Relaxed structures from a DFT study of interstitial Au in SiC (P63mc)

They can include metastable forms and reference structures, such as a clean host or a free molecule. Learned potentials proposed many of the starting structures, and made any amorphous part.

A periodic cell (AuC48Si48, charge +3), relaxed in r2SCAN:
97
Lattice="0 0 10.0772 9.2335 5.3309 0 0 10.6619 0" pbc="T T T"
Si 4.627 8.003 -0.001
C 8.724 5.046 1.465
Au 1.095 0.646 1.858
C 4.659 2.702 1.882
C 1.591 2.774 1.881
C 0.003 5.346 1.894
C 3.091 5.326 1.878
C 6.098 5.373 1.88
C 1.567 7.918 1.877
C 4.621 8.008 1.896
C 7.632 8.077 1.877
C 3.188 10.673 1.88
C 6.144 10.691 1.878
C 7.69 13.272 1.88
Si 4.601 4.461 2.533
Si 0 7.104 2.546
Si 3.131 7.057 2.529
Si 6.144 7.127 2.546
Si 7.667 9.862 2.528
Si 6.153 12.433 2.533
Si 3.204 1.862 2.604
Si 7.509 4.346 2.556
Si 1.559 4.539 2.554
Si 4.698 9.76 2.555
Si 9.132 7.614 2.742
Si 1.919 9.448 2.742
C 1.55 4.474 4.426
C 4.622 4.455 4.415
C 7.697 4.456 4.399
C 0.012 7.125 4.427
C 3.098 7.114 4.417
C 6.166 7.127 4.427
C 4.64 9.784 4.428
C 7.7 9.803 4.415
C 6.159 12.455 4.415
C 3.093 1.797 4.452
C 9.223 7.187 4.5
C 1.592 9.742 4.498
Si 0.003 0.013 5.01
Si 6.152 5.349 5.044
Si 7.699 13.332 5.044
Si 1.569 2.717 5.088
Si 4.643 2.692 5.069
Si 3.096 5.344 5.06
Si 0.005 5.354 5.058
Si 1.559 7.953 5.097
Si 4.63 8.006 5.06
Si 7.657 8.052 5.099
Si 3.127 10.679 5.087
Si 6.168 10.688 5.06
C 0 0.011 6.904
C 1.55 2.692 6.947
C 4.63 2.685 6.938
C 0.005 5.348 6.933
C 3.086 5.343 6.934
C 6.15 5.342 6.913
C 1.56 7.984 6.943
C 4.624 8.011 6.935
C 7.686 8.036 6.944
C 3.096 10.675 6.947
C 6.16 10.68 6.935
C 7.691 13.333 6.913
Si 1.553 0.908 7.516
Si 7.665 6.255 7.5
Si 0.007 8.857 7.498
Si -0.001 3.582 7.557
Si 3.1 3.575 7.559
Si 6.168 3.572 7.556
Si 1.547 6.215 7.571
Si 4.618 6.235 7.558
Si 3.091 8.888 7.558
Si 6.148 8.911 7.572
Si 4.636 11.576 7.559
Si 7.699 11.56 7.558
C 1.53 0.894 9.417
C 3.098 3.572 9.447
C 7.628 6.273 9.378
C 0.004 8.815 9.377
C 4.634 11.577 9.447
C 6.169 3.573 9.454
C 1.546 6.22 9.46
C 4.607 6.236 9.45
C 3.09 8.886 9.451
C 6.151 8.906 9.461
C 9.23 8.91 9.451
C 7.693 11.55 9.451
Si 9.121 5.276 9.765
Si 1.545 2.73 10.007
Si 1.557 7.993 10.05
Si 3.127 10.653 10.007
Si 4.63 2.685 10.066
Si 3.083 5.343 10.067
Si 6.13 5.349 10.058
Si 0.001 5.353 10.074
Si 7.691 8.029 10.05
Si 6.158 10.676 10.066
Si 7.687 13.313 10.059

A periodic cell (AuC48Si48, charge +1), relaxed in r2SCAN:
97
Lattice="0 0 10.0772 9.2335 5.3309 0 0 10.6619 0" pbc="T T T"
Si 3.092 5.346 0.013
Si 6.166 5.343 -0.001
C 7.631 8.03 1.822
C 9.222 15.952 1.834
C 1.514 2.661 1.893
C 0.001 5.327 1.886
C 3.087 5.335 1.893
C 6.162 5.344 1.886
C 1.537 7.971 1.861
C 4.6 8.001 1.872
C 3.084 10.669 1.883
C 6.154 10.665 1.881
C 7.7 13.311 1.873
C 4.664 13.353 1.863
Si 9.083 7.07 2.416
Si 1.541 4.448 2.501
Si 4.629 4.456 2.513
Si 3.073 7.114 2.508
Si 6.13 7.12 2.512
Si 1.534 9.732 2.466
Si 4.622 9.77 2.499
Si 7.689 9.776 2.504
Si 6.171 12.432 2.515
Si 9.232 12.431 2.511
Si 3.146 12.473 2.451
Si 7.68 15.078 2.499
C 8.666 6.845 4.231
Au 1.393 1.272 4.379
C 4.621 4.467 4.412
C 1.573 4.594 4.398
C 3.071 7.149 4.403
C 6.072 7.121 4.407
C 1.53 9.678 4.375
C 4.663 9.748 4.395
C 7.704 9.774 4.403
C 6.185 12.402 4.41
C 9.231 12.429 4.407
C 3.347 12.485 4.388
C 7.576 14.965 4.391
Si 6.137 5.349 5.026
Si 3.134 5.425 5.034
Si 1.524 7.963 5.042
Si 4.592 8 5.037
Si 7.593 8.015 5.043
Si 6.174 10.657 5.032
Si 9.219 10.678 5.041
Si 7.688 13.255 5.038
Si 3.198 10.565 5.09
Si 4.75 13.375 5.078
Si 8.987 15.832 5.08
Si 1.958 3.106 5.281
C 0.007 5.341 6.921
C 3.1 5.348 6.929
C 6.165 5.343 6.915
C 9.211 5.318 6.931
C 1.546 7.995 6.923
C 4.617 8.008 6.921
C 7.701 8.01 6.924
C 3.099 10.663 6.939
C 6.164 10.667 6.917
C 7.707 13.319 6.921
C 1.596 2.733 7.027
C 4.656 2.687 6.955
Si 1.546 0.893 7.539
Si 3.149 3.597 7.64
Si 1.548 6.223 7.561
Si 4.638 6.239 7.562
Si 7.689 6.235 7.56
Si 0.007 8.867 7.563
Si 3.082 8.879 7.569
Si 6.154 8.899 7.553
Si 9.231 8.913 7.566
Si 4.643 11.563 7.567
Si 7.701 11.551 7.562
Si 6.195 14.234 7.568
C 1.54 0.892 9.434
C 6.184 3.57 9.45
C 1.55 6.212 9.448
C 7.697 6.232 9.442
C 0.008 8.871 9.436
C 6.142 8.901 9.43
C 9.23 8.893 9.448
C 7.701 11.549 9.449
C 3.107 3.569 9.498
C 4.627 6.228 9.451
C 3.076 8.889 9.451
C 4.627 11.564 9.453
Si 7.672 8.016 10.04
Si 9.231 15.977 10.042
Si 1.536 2.673 10.07
Si 0.004 5.332 10.075
Si 1.541 7.987 10.062
Si 4.616 8.005 10.068
Si 3.082 10.669 10.064
Si 6.16 10.667 10.072
Si 4.654 13.342 10.072
Si 7.707 13.322 10.071

A periodic cell (AuC48Si48, charge -1), relaxed in r2SCAN:
97
Lattice="0 0 10.0772 9.2335 5.3309 0 0 10.6619 0" pbc="T T T"
Si 3.072 5.324 0.005
Si 6.149 5.338 0.003
Si 4.608 7.988 0.015
Si 6.16 10.67 0.015
Si 7.704 13.338 0.002
C 1.499 2.688 1.844
C 4.649 2.696 1.849
C 9.189 5.342 1.842
C 1.524 7.938 1.842
C 3.067 5.325 1.892
C 6.134 5.341 1.882
C 4.604 7.994 1.893
C 7.664 8.003 1.875
C 3.056 10.662 1.892
C 6.152 10.664 1.894
C 9.21 10.659 1.875
C 7.697 13.337 1.88
Si 3.084 1.874 2.442
Si 4.607 4.447 2.546
Si 7.66 4.447 2.514
Si 1.514 4.458 2.514
Si 3.066 7.103 2.519
Si 6.137 7.106 2.528
Si 9.2 7.117 2.485
Si 1.438 9.691 2.452
Si 4.607 9.774 2.528
Si 7.684 9.769 2.525
Si 6.16 12.447 2.509
Si 9.213 12.425 2.525
C 1.071 9.458 4.249
C 3.08 2.254 4.252
C 7.543 4.432 4.404
C 1.486 4.549 4.406
C 4.599 4.453 4.434
C 3.07 7.112 4.415
C 6.149 7.087 4.419
C 9.171 7.125 4.384
C 4.778 9.665 4.394
C 7.717 9.746 4.414
C 6.199 12.442 4.379
C 9.176 12.385 4.417
Au 2.05 11.182 4.483
Si 1.498 2.828 5.037
Si 9.042 5.243 5.044
Si 3.072 5.332 5.03
Si 6.086 5.335 5.043
Si 1.489 7.916 5.04
Si 4.621 7.963 5.043
Si 7.66 7.995 5.034
Si 6.23 10.682 5.043
Si 9.196 10.669 5.043
Si 7.681 13.327 5.021
Si 4.652 13.266 5.092
Si 3.928 10.849 5.474
C 1.539 2.684 6.92
C 0 5.331 6.925
C 3.072 5.336 6.921
C 6.149 5.346 6.928
C 9.207 5.32 6.922
C 1.536 7.986 6.929
C 4.619 7.987 6.936
C 7.691 7.992 6.92
C 7.692 13.33 6.92
C 4.635 2.715 6.984
C 6.209 10.645 6.962
C 3.118 10.618 7.121
Si 1.544 11.541 7.535
Si 3.087 3.571 7.564
Si 6.169 3.583 7.568
Si 1.537 6.208 7.551
Si 4.612 6.213 7.565
Si 7.681 6.226 7.555
Si 3.078 8.851 7.596
Si 6.164 8.881 7.572
Si 9.22 8.89 7.553
Si 4.673 11.589 7.596
Si 7.716 11.553 7.572
Si 9.232 14.208 7.551
C 1.528 0.895 9.439
C 1.535 6.2 9.438
C 7.679 6.232 9.439
C 0.007 8.885 9.441
C 9.211 8.891 9.438
C 3.075 3.553 9.454
C 6.177 3.571 9.452
C 4.609 6.215 9.456
C 3.074 8.86 9.48
C 6.141 8.889 9.462
C 4.641 11.568 9.485
C 7.698 11.563 9.461
Si 1.518 2.674 10.052
Si 4.638 2.684 10.067
Si 9.216 5.34 10.051
Si 1.534 7.968 10.061
Si 7.677 8.002 10.072
Si 3.082 10.662 10.07
Si 9.224 10.662 10.073

A periodic cell (AuC48Si48, atomic moments summing to 0.4 μB), relaxed in r2SCAN:
97
Lattice="0 0 10.0772 9.2335 5.3309 0 0 10.6619 0" pbc="T T T"
Si 3.091 5.344 0.013
Si 9.231 10.663 0.003
C 7.636 8.023 1.826
C 9.223 15.951 1.834
C 1.524 2.656 1.89
C 3.084 5.335 1.89
C 6.165 5.338 1.88
C 1.534 7.976 1.868
C 4.602 7.991 1.869
C 3.082 10.645 1.864
C 6.151 10.662 1.881
C 9.231 10.657 1.886
C 4.662 13.346 1.855
C 7.697 13.31 1.873
Si 9.096 7.064 2.431
Si 3.154 12.433 2.447
Si 1.54 4.444 2.511
Si 4.628 4.452 2.507
Si 3.071 7.112 2.512
Si 6.133 7.112 2.516
Si 1.53 9.746 2.48
Si 4.621 9.757 2.502
Si 7.688 9.771 2.506
Si 6.165 12.431 2.521
Si 9.229 12.43 2.514
Si 7.682 15.078 2.505
C 8.67 6.837 4.223
C 3.417 12.336 4.319
C 4.627 4.471 4.394
C 1.557 4.622 4.391
C 6.063 7.107 4.409
C 3.068 7.155 4.403
C 1.52 9.713 4.383
C 4.667 9.719 4.396
C 7.699 9.768 4.403
C 6.176 12.407 4.415
C 9.222 12.438 4.408
C 7.593 14.97 4.397
Au 1.404 1.462 4.453
Si 6.143 5.336 5.021
Si 3.133 5.421 5.032
Si 1.522 7.972 5.032
Si 4.593 7.99 5.036
Si 7.59 7.999 5.032
Si 3.185 10.575 5.048
Si 6.164 10.654 5.027
Si 9.217 10.679 5.037
Si 7.678 13.26 5.038
Si 4.691 2.712 5.073
Si 9.034 15.851 5.052
Si 2.108 3.238 5.401
C 0.001 5.341 6.924
C 6.161 5.338 6.914
C 9.212 5.318 6.923
C 3.094 5.37 6.941
C 1.54 7.998 6.917
C 4.617 8.006 6.919
C 7.695 8.006 6.919
C 3.095 10.662 6.921
C 6.161 10.663 6.914
C 7.705 13.318 6.921
C 4.659 13.337 6.961
C 1.565 2.73 7.082
Si 1.542 0.896 7.536
Si 6.151 8.896 7.548
Si 3.145 3.595 7.629
Si 1.544 6.23 7.563
Si 4.635 6.24 7.563
Si 7.691 6.23 7.55
Si 0.003 8.871 7.556
Si 3.079 8.881 7.556
Si 9.221 8.909 7.576
Si 4.637 11.557 7.56
Si 7.695 11.551 7.559
Si 6.191 14.226 7.564
C 7.699 6.23 9.438
C 0.005 8.87 9.434
C 3.075 8.879 9.44
C 6.141 8.897 9.428
C 1.54 11.548 9.436
C 7.694 11.548 9.448
C 4.621 11.558 9.45
C 6.183 14.23 9.447
C 3.11 3.572 9.495
C 1.543 6.212 9.452
C 4.63 6.226 9.452
C 9.222 8.895 9.46
Si 7.671 8.013 10.046
Si 0 10.645 10.044
Si 1.54 2.673 10.069
Si 6.169 5.34 10.074
Si 1.538 7.988 10.065
Si 4.615 8.001 10.066
Si 3.078 10.656 10.058
Si 6.153 10.664 10.072
Si 4.65 13.341 10.068
Si 7.704 13.322 10.071

A periodic cell (AuC48Si48, charge +2, atomic moments summing to 0.6 μB), relaxed in r2SCAN:
97
Lattice="0 0 10.0772 9.2335 5.3309 0 0 10.6619 0" pbc="T T T"
Si 3.091 5.348 0.012
C 7.622 8.035 1.811
C 9.219 15.962 1.837
C 1.52 2.667 1.893
C 4.661 2.691 1.863
C -0.001 5.328 1.886
C 3.086 5.336 1.892
C 6.159 5.344 1.883
C 1.535 7.972 1.862
C 4.596 8.005 1.87
C 3.08 10.668 1.887
C 6.152 10.67 1.88
C 7.7 13.316 1.876
Si 9.092 7.097 2.365
Si 3.147 12.47 2.443
Si 1.542 4.455 2.498
Si 4.627 4.456 2.509
Si 3.072 7.113 2.505
Si 6.119 7.121 2.498
Si 1.533 9.729 2.46
Si 4.622 9.771 2.496
Si 7.686 9.781 2.495
Si 6.171 12.437 2.509
Si 9.231 12.432 2.508
Si 7.679 15.085 2.482
C 8.663 6.89 4.211
Au 1.359 1.232 4.363
C 4.621 4.459 4.411
C 1.573 4.577 4.399
C 3.074 7.142 4.4
C 6.065 7.109 4.398
C 1.538 9.669 4.383
C 4.669 9.748 4.394
C 7.709 9.768 4.398
C 6.188 12.418 4.407
C 9.23 12.433 4.406
C 3.307 12.475 4.389
C 7.6 15.026 4.385
Si 3.137 5.419 5.038
Si 6.127 5.35 5.035
Si 4.59 7.999 5.039
Si 6.18 10.661 5.035
Si 9.223 10.676 5.044
Si 7.695 13.268 5.041
Si 1.536 7.944 5.052
Si 7.548 8.021 5.058
Si 3.219 10.568 5.104
Si 4.741 13.377 5.081
Si 9.056 15.76 5.148
Si 1.955 3.088 5.279
C 0.009 5.34 6.92
C 3.098 5.345 6.928
C 6.165 5.342 6.917
C 1.549 7.992 6.928
C 4.618 8.006 6.919
C 7.701 8.004 6.923
C 3.104 10.662 6.943
C 6.168 10.669 6.915
C 7.71 13.326 6.92
C 1.593 2.724 7.016
C 4.653 2.685 6.952
C 9.224 15.978 6.962
Si 3.15 3.597 7.641
Si 1.549 6.22 7.566
Si 4.635 6.238 7.564
Si 7.684 6.231 7.566
Si 0.012 8.856 7.583
Si 3.085 8.877 7.573
Si 6.15 8.901 7.553
Si 9.23 8.914 7.565
Si 1.56 11.553 7.556
Si 4.648 11.563 7.573
Si 7.703 11.553 7.562
Si 6.194 14.233 7.57
C 1.543 0.895 9.442
C 6.182 3.57 9.449
C 1.549 6.212 9.449
C 4.625 6.229 9.45
C 7.696 6.232 9.442
C 0.009 8.871 9.448
C 6.139 8.904 9.426
C 9.229 8.892 9.445
C 7.701 11.552 9.448
C 3.104 3.57 9.496
C 3.076 8.89 9.452
C 4.627 11.565 9.455
Si 7.667 8.019 10.029
Si 9.231 15.981 10.039
Si 1.537 2.677 10.064
Si 0.004 5.334 10.073
Si 6.162 5.344 10.072
Si 1.543 7.986 10.063
Si 4.614 8.006 10.065
Si 3.085 10.668 10.065
Si 6.16 10.669 10.07
Si 4.652 13.342 10.069
Si 7.705 13.323 10.072

A periodic cell (AuC48Si48, charge +3), relaxed in r2SCAN:
97
Lattice="0 0 10.0772 9.2335 5.3309 0 0 10.6619 0" pbc="T T T"
Si 4.604 2.669 0.022
Si 6.122 5.298 0.014
Si 1.54 8.02 0.007
Si 4.58 7.995 0.02
Si 3.058 10.651 0.024
Si 7.666 13.342 0.016
Si 9.214 15.952 0.007
Si 9.091 8.934 1.329
C 0.21 5.393 1.714
C 7.761 7.772 1.769
C 1.437 2.71 1.877
C 4.55 2.709 1.903
C 6.155 5.33 1.9
C 3.127 5.365 1.885
C 1.547 7.988 1.895
C 4.623 8.021 1.907
C -0.001 10.567 1.894
C 3.008 10.683 1.906
C 5.904 10.802 1.851
C 7.664 13.309 1.901
Si 4.63 4.463 2.545
Si 3.087 7.132 2.541
Si 6.15 7.111 2.532
Si 1.524 9.734 2.545
Si 9.226 12.459 2.525
Si 7.668 15.074 2.539
Si 3.059 1.775 2.556
Si 1.684 4.533 2.606
Si 9.198 6.904 2.607
Si 4.547 9.783 2.57
Si 6.1 12.488 2.571
Au 7.65 10.079 2.792
C 3.024 1.792 4.431
C 7.662 4.434 4.425
C 1.502 4.46 4.444
C 4.584 4.451 4.423
C 3.056 7.115 4.425
C 6.13 7.107 4.421
C 9.186 7.097 4.449
C 1.503 9.771 4.425
C 9.207 12.433 4.419
C 4.567 9.788 4.452
C 6.101 12.449 4.455
C 7.57 9.772 4.79
Si 6.125 5.323 5.046
Si 1.518 8.002 5.046
Si 1.495 2.668 5.063
Si 4.574 2.683 5.064
Si 3.072 5.352 5.063
Si 4.589 8.005 5.056
Si 7.633 7.961 5.111
Si 3.028 10.665 5.063
Si 9.204 10.693 5.108
Si 7.657 13.325 5.054
Si 9.2 15.961 5.067
Si 6.051 10.7 5.159
C 4.574 2.669 6.946
C 3.065 5.335 6.931
C 6.122 5.32 6.924
C 1.517 8.006 6.921
C 4.59 7.998 6.939
C 3.039 10.67 6.946
C 7.664 13.326 6.937
C 9.207 15.974 6.936
C 1.499 2.671 6.961
C 7.661 7.97 7.006
C 6.081 10.687 7.025
C 9.209 10.668 7
Si 7.663 6.163 7.547
Si 1.557 6.251 7.533
Si 9.197 8.879 7.55
Si 1.502 0.871 7.556
Si 3.059 3.569 7.553
Si 6.122 3.55 7.564
Si 4.604 6.223 7.565
Si 3.053 8.892 7.565
Si 6.104 8.891 7.576
Si 4.557 11.569 7.6
Si 7.64 11.571 7.572
Si 9.21 14.2 7.565
C 7.669 6.125 9.415
C 1.595 6.266 9.399
C 6.127 3.54 9.463
C 3.074 3.57 9.454
C 4.615 6.223 9.464
C 3.067 8.896 9.464
C 6.122 8.877 9.474
C 9.208 8.883 9.536
C 1.512 11.526 9.457
C 4.573 11.563 9.491
C 7.67 11.567 9.465
C 9.22 14.195 9.462
Si 0.048 5.498 9.922
Si 1.619 2.606 9.994
Si 7.554 7.844 9.96
Si 3.086 5.347 10.073
Si 6.131 10.663 10.073

A periodic cell (AuC48Si48, charge +3, atomic moments summing to 1.2 μB), relaxed in r2SCAN:
97
Lattice="0 0 10.0772 9.2335 5.3309 0 0 10.6619 0" pbc="T T T"
Si 4.598 2.672 0.007
Si 6.12 5.304 0.018
Si 3.086 5.351 0.007
Si 1.536 8.024 0.015
Si 4.574 7.998 0.016
Si 3.053 10.66 0.009
Si 7.664 13.345 0.016
Si 9.211 15.962 0.008
Si 9.101 8.963 1.37
C 0.208 5.382 1.781
C 7.728 7.786 1.791
C 5.838 10.826 1.783
C 1.431 2.716 1.888
C 4.54 2.707 1.893
C 6.152 5.321 1.903
C 3.139 5.363 1.893
C 1.531 7.987 1.901
C 4.608 8.015 1.901
C 2.984 10.688 1.895
C 7.664 13.301 1.901
C 9.216 15.915 1.895
Si 4.628 4.462 2.546
Si 3.079 7.13 2.542
Si 6.122 7.093 2.544
Si 1.513 9.738 2.544
Si 4.522 9.789 2.541
Si 9.218 12.441 2.537
Si 6.093 12.489 2.542
Si 7.663 15.07 2.543
Si 3.051 1.777 2.553
Si 1.687 4.556 2.62
Si 9.203 6.914 2.631
Au 7.405 9.854 2.728
C 3.034 1.789 4.428
C 4.599 4.449 4.425
C 7.672 4.432 4.428
C 3.062 7.114 4.427
C 6.143 7.11 4.43
C 1.509 9.768 4.424
C 4.575 9.787 4.431
C 6.117 12.444 4.431
C 9.212 12.425 4.425
C 1.531 4.458 4.457
C 9.203 7.091 4.463
C 7.678 9.766 4.782
Si 1.522 7.997 5.048
Si 1.513 2.671 5.07
Si 4.588 2.679 5.052
Si 6.137 5.323 5.052
Si 0.009 5.357 5.118
Si 3.089 5.351 5.071
Si 4.594 8.007 5.053
Si 7.661 7.956 5.128
Si 3.036 10.662 5.054
Si 6.081 10.69 5.106
Si 7.667 13.32 5.053
Si 9.209 15.954 5.075
C 4.585 2.673 6.932
C 3.074 5.34 6.94
C 6.131 5.323 6.931
C 1.522 8.005 6.926
C 4.594 8 6.936
C 3.044 10.669 6.933
C 7.671 13.326 6.936
C 9.213 15.976 6.944
C 1.507 2.674 6.968
C 7.67 7.972 7.019
C 6.114 10.675 6.988
C 9.232 10.676 7.011
Si 1.51 0.875 7.556
Si 3.068 3.57 7.555
Si 6.13 3.55 7.563
Si 4.611 6.225 7.568
Si 7.67 6.168 7.558
Si 1.563 6.251 7.552
Si 3.056 8.894 7.562
Si 6.11 8.888 7.57
Si 9.207 8.89 7.561
Si 4.564 11.57 7.564
Si 7.662 11.57 7.57
Si 9.215 14.201 7.568
C 7.669 6.143 9.432
C 1.589 6.268 9.422
C 4.561 11.572 9.444
C 1.506 0.872 9.455
C 6.128 3.546 9.463
C 3.067 3.576 9.455
C 4.614 6.227 9.465
C 3.061 8.9 9.462
C 6.109 8.89 9.465
C 7.665 11.57 9.466
C 9.217 14.202 9.465
C 9.2 8.895 9.563
Si 1.61 2.613 10.003
Si 0.036 5.508 9.963
Si 7.548 7.875 9.958
Si 6.103 10.684 10.042

A periodic cell (AuC48Si48, charge +2, atomic moments summing to 0.6 μB), relaxed in r2SCAN:
97
Lattice="0 0 10.0772 9.2335 5.3309 0 0 10.6619 0" pbc="T T T"
Si 1.515 6.055 1.335
C 3.24 5.507 1.718
C 9.043 10.837 1.725
C 1.516 2.337 1.775
C 4.568 2.655 1.875
C 6.139 5.341 1.872
C 1.522 7.886 1.853
C 4.673 8.039 1.866
C 7.709 7.99 1.874
C 3.077 10.581 1.873
C 6.144 10.671 1.872
C 7.599 13.374 1.867
C 9.202 15.914 1.874
Si 4.598 4.436 2.506
Si 7.643 4.451 2.514
Si 9.211 7.039 2.523
Si 6.174 7.108 2.511
Si 1.52 9.759 2.523
Si 4.634 9.78 2.514
Si 7.686 9.769 2.504
Si 3.062 12.372 2.524
Si 6.099 12.439 2.51
Si 3.237 7.183 2.579
Si 9.032 12.512 2.579
Au 1.61 4.205 2.72
C 4.588 4.436 4.398
C 3.078 7.087 4.421
C 6.147 7.097 4.398
C 9.222 7.071 4.413
C 1.522 9.731 4.4
C 4.607 9.755 4.395
C 7.686 9.765 4.395
C 3.052 12.402 4.414
C 6.127 12.428 4.397
C 9.195 12.418 4.421
C 7.669 15.086 4.396
C 1.513 4.398 4.767
Si 4.584 2.647 5.022
Si 6.14 5.32 5.017
Si 1.52 7.967 5.031
Si 4.629 7.994 5.037
Si 7.691 7.978 5.021
Si 3.068 10.633 5.027
Si 6.135 10.65 5.015
Si 7.647 13.326 5.037
Si 9.209 15.964 5.026
Si 1.519 2.607 5.102
Si 3.075 5.307 5.089
Si 9.196 10.637 5.086
C 6.149 5.317 6.896
C 1.52 7.966 6.933
C 4.614 7.992 6.908
C 7.681 7.981 6.908
C 3.059 10.63 6.908
C 6.127 10.649 6.894
C 4.594 13.311 6.908
C 7.661 13.323 6.907
C 9.217 15.962 6.909
C 1.52 2.603 6.979
C 3.083 5.328 6.985
C 9.189 10.659 6.983
Si 3.062 3.514 7.544
Si 6.125 3.55 7.536
Si 1.519 6.194 7.53
Si 4.648 6.228 7.519
Si 7.686 6.201 7.534
Si 9.214 8.848 7.544
Si 3.077 8.868 7.526
Si 6.152 8.882 7.536
Si 4.59 11.531 7.534
Si 7.629 11.559 7.522
Si 9.198 14.2 7.526
Si 1.522 11.498 7.555
C 3.071 3.532 9.439
C 6.122 3.558 9.434
C 7.695 6.208 9.434
C 4.683 6.251 9.383
C 3.085 8.872 9.427
C 6.154 8.887 9.435
C 9.206 8.864 9.439
C 1.522 11.5 9.433
C 4.583 11.537 9.435
C 7.592 11.583 9.385
C 9.193 14.204 9.428
C 1.521 6.202 9.524
Si 3.242 5.294 9.925
Si 9.03 10.624 9.93
Si 1.52 2.628 10.038
Si 1.522 8.089 9.976
Si 6.171 5.326 10.063
Si 9.214 5.32 10.067
Si 4.633 8.001 10.056
Si 7.675 7.972 10.067
Si 3.062 10.65 10.067
Si 6.104 10.656 10.063
Si 4.601 13.302 10.067
Si 7.642 13.334 10.056

A periodic cell (AuC48Si48, charge +1), relaxed in r2SCAN:
97
Lattice="0 0 10.0772 9.2335 5.3309 0 0 10.6619 0" pbc="T T T"
Si 1.498 2.619 0.018
Si 1.488 8.039 0.007
Si 9.164 10.667 0.017
Si 4.616 13.277 0.007
C 1.502 2.634 1.88
C 6.201 5.337 1.854
C 9.218 5.333 1.88
C 1.485 8.047 1.864
C 4.636 8.05 1.855
C 7.675 7.997 1.879
C 3.06 10.667 1.882
C 6.14 10.664 1.878
C 9.177 10.663 1.88
C 4.624 13.273 1.864
C 7.679 13.326 1.883
C 3.088 5.349 2.018
Si 1.442 4.398 2.418
Si 4.745 4.36 2.383
Si 3.061 7.279 2.382
Si 3.057 1.773 2.51
Si 6.144 7.112 2.501
Si 9.193 7.093 2.521
Si 1.515 9.802 2.525
Si 4.604 9.804 2.522
Si 7.652 9.764 2.521
Si 6.157 12.42 2.525
Si 9.209 12.44 2.51
Si 7.705 15.095 2.522
Si 3.24 5.437 3.911
C 1.35 4.344 4.278
C 4.722 4.401 4.26
C 3.085 7.237 4.26
C 3.05 1.777 4.404
C 6.133 7.106 4.394
C 9.18 7.071 4.409
C 1.514 9.774 4.415
C 4.592 9.789 4.412
C 7.628 9.763 4.409
C 6.134 12.433 4.415
C 9.21 12.432 4.404
C 7.687 15.092 4.411
Si 1.481 2.601 5.021
Si 4.59 2.667 5.018
Si 6.157 5.336 5.016
Si 1.517 7.989 5.019
Si 4.611 8.012 5.016
Si 7.665 7.989 5.036
Si 3.053 10.658 5.038
Si 6.117 10.666 5.039
Si 9.139 10.661 5.021
Si 7.668 13.325 5.039
Si 9.208 15.973 5.04
Au 2.498 5.004 5.878
C 4.593 2.662 6.923
C 6.13 5.329 6.91
C 9.206 5.316 6.915
C 1.515 7.993 6.923
C 4.593 7.992 6.911
C 7.665 7.989 6.917
C 3.05 10.655 6.921
C 6.121 10.661 6.914
C 9.174 10.658 6.949
C 7.664 13.323 6.922
C 1.496 2.632 6.951
Si 7.682 6.215 7.54
Si 6.137 8.892 7.541
Si 4.593 11.534 7.545
Si 9.198 14.218 7.545
Si 6.132 3.554 7.554
Si 3.057 8.881 7.554
Si 9.193 8.872 7.574
Si 1.503 11.517 7.559
Si 7.639 11.55 7.56
Si 3.078 3.444 7.705
C 3.114 5.365 7.699
Si 1.434 6.29 7.704
Si 4.686 6.27 7.652
C 7.699 6.226 9.43
C 6.156 8.901 9.43
C 1.517 11.526 9.446
C 4.597 11.529 9.435
C 7.653 11.561 9.447
C 9.197 14.226 9.436
C 6.127 3.558 9.45
C 4.7 6.278 9.541
C 3.06 8.875 9.45
C 9.219 8.888 9.464
C 3.057 3.451 9.569
C 1.431 6.27 9.568
Si 3.069 5.337 9.738
Si 6.189 5.341 10.074
Si 9.213 5.328 10.065
Si 4.634 8.036 10.074
Si 7.677 7.996 10.065
Si 3.057 10.655 10.068
Si 6.134 10.663 10.064
Si 7.668 13.331 10.069
